Relaxed surfaces of PbCrO4 (I41/a)

Miller indices refer to the conventional cell with roughly a = 5.3 Å, c = 11.9 Å. A slab's termination, or an adsorbate's site, needn't be the most stable one. Unless it was free, the lattice is the bulk crystal's, which may come from another functional.

A (001) slab (4 Cr, 16 O and 4 Pb atoms), relaxed in r2SCAN+rVV10:
24
Lattice="5.1778 0 0 0 5.1778 0 0 0 25.4721" pbc="T T F"
O 3.765 0.68 7.272
O 1.413 1.909 7.272
Cr 2.589 1.294 8.194
Pb 0 3.883 8.244
O 1.94 0.038 9.104
O 3.237 2.551 9.104
O 4.582 0.033 10.246
O 0.596 2.556 10.246
Pb 2.589 3.883 11.138
Cr 0 1.294 11.152
O 1.219 0.731 12.079
O 3.959 1.858 12.079
O 1.219 3.319 13.393
O 3.959 4.447 13.393
Pb 2.589 1.294 14.334
Cr 0 3.883 14.32
O 4.582 2.622 15.226
O 0.596 5.145 15.226
O 1.94 2.627 16.368
O 3.237 5.14 16.368
Pb 0 1.294 17.228
Cr 2.589 3.883 17.278
O 3.765 3.269 18.2
O 1.413 4.498 18.2

A (101) slab (6 Cr, 24 O and 6 Pb atoms), relaxed in r2SCAN+rVV10 with the first 12 atoms held:
36
Lattice="5.1778 0 0 -2.5889 6.6673 0 0 0 27.5417" pbc="T T F"
Pb -1.294 5.067 11.982
O 2.646 0.611 12.282
O -0.713 2.557 12.391
O 1.876 3.696 12.871
Cr 3.883 1.231 13.174
O -0.058 0.159 13.354
O 0.058 5.134 14.188
Cr 1.294 4.062 14.367
O 3.302 1.596 14.671
O 0.713 2.736 15.151
O 2.531 4.682 15.26
Pb 1.294 0.225 15.56
O 3.091 2.287 7.283
Pb 1.388 0.431 7.391
O -0.75 4.56 7.605
O 1.902 5.852 8.135
Cr -1.107 3.131 8.265
O 0.313 2.219 8.486
O 2.458 0.37 9.409
Cr 1.255 6.086 9.6
O 3.369 3.355 9.747
O 0.786 4.699 10.35
O 4.977 0.124 10.536
Pb 1.342 2.261 10.745
Pb 3.836 3.031 16.797
O 0.201 5.168 17.005
O 4.391 0.593 17.192
O 1.809 1.938 17.795
Cr 1.334 5.873 17.942
O 2.72 4.923 18.133
O -0.313 3.074 19.056
Cr 1.107 2.162 19.277
O 0.687 6.108 19.407
O 0.75 0.733 19.937
Pb -1.388 4.861 20.151
O 2.086 3.006 20.259

A (112) slab (8 Cr, 32 O and 8 Pb atoms), relaxed in r2SCAN+rVV10:
48
Lattice="7.1523 0 0 0 7.3225 0 0 0 26.9967" pbc="T T F"
O 5.135 6.807 7.31
O 1.301 7.107 7.909
O 3.255 1.519 8.267
O 0.756 2.365 8.68
Cr 1.802 1.05 8.792
Pb 1.714 4.773 8.814
Cr 5.387 6.421 8.812
Pb 5.439 2.661 8.901
O 6.5 5.176 8.881
O 3.968 5.856 9.48
O 5.869 0.476 9.666
O 1.877 0.528 10.378
O 3.389 3.246 10.395
O 6.457 3.243 11.047
O 1.321 5.042 11.155
O 6.009 5.84 11.78
Pb 7.094 0.907 11.912
Cr 7.037 4.57 11.855
Pb 3.506 6.443 11.892
O 4.505 1.48 12.038
Cr 3.479 2.767 11.958
O 2.015 2.3 12.559
O 4.004 4.062 12.838
O 0.067 4.172 13.427
O 1.463 6.812 13.57
O 4.678 6.921 14.159
O 6.667 1.361 14.438
Cr 5.203 0.894 15.038
O 4.177 2.182 14.959
Pb 1.588 2.755 15.085
Pb 5.176 4.541 15.105
Cr 1.645 6.413 15.141
O 2.673 5.144 15.217
O 0.209 5.941 15.842
O 2.225 0.418 15.95
O 5.293 0.415 16.602
O 6.805 3.133 16.619
O 2.813 3.185 17.33
O 4.714 5.128 17.517
Pb 3.243 1.001 18.096
O 2.182 5.808 18.116
Cr 6.88 2.611 18.204
Cr 3.295 4.563 18.185
Pb 6.968 6.211 18.182
O 0.774 1.296 18.317
O 5.427 2.142 18.73
O 0.229 3.877 19.088
O 3.547 4.177 19.687

A (001) slab (6 Cr, 24 O and 6 Pb atoms), relaxed in r2SCAN+rVV10 with the first 16 atoms held:
36
Lattice="5.1778 0 0 0 5.1778 0 0 0 31.6162" pbc="T T F"
O 1.237 0.713 12.118
O 3.941 1.876 12.118
O 1.237 3.302 13.354
O 3.941 4.465 13.354
Pb 2.589 1.294 14.272
Cr 0 3.883 14.272
O 4.596 2.646 15.19
O 0.582 5.12 15.19
O 2.007 2.646 16.426
O 3.171 5.12 16.426
Pb 0 1.294 17.344
Cr 2.589 3.883 17.344
O 3.826 3.302 18.262
O 1.352 4.465 18.262
O 3.826 0.713 19.498
O 1.352 1.876 19.498
O 3.765 0.67 7.287
O 1.413 1.919 7.287
Cr 2.589 1.294 8.206
Pb 0 3.883 8.265
O 1.936 0.044 9.117
O 3.242 2.544 9.117
O 4.589 0.045 10.291
O 0.589 2.544 10.291
Cr 0 1.294 11.205
Pb 2.589 3.883 11.176
Cr 2.589 1.294 20.411
Pb 0 3.883 20.44
O 2 0.045 21.325
O 3.177 2.544 21.325
O 4.525 0.044 22.499
O 0.653 2.544 22.499
Cr 0 1.294 23.41
Pb 2.589 3.883 23.351
O 1.176 0.67 24.329
O 4.002 1.919 24.329
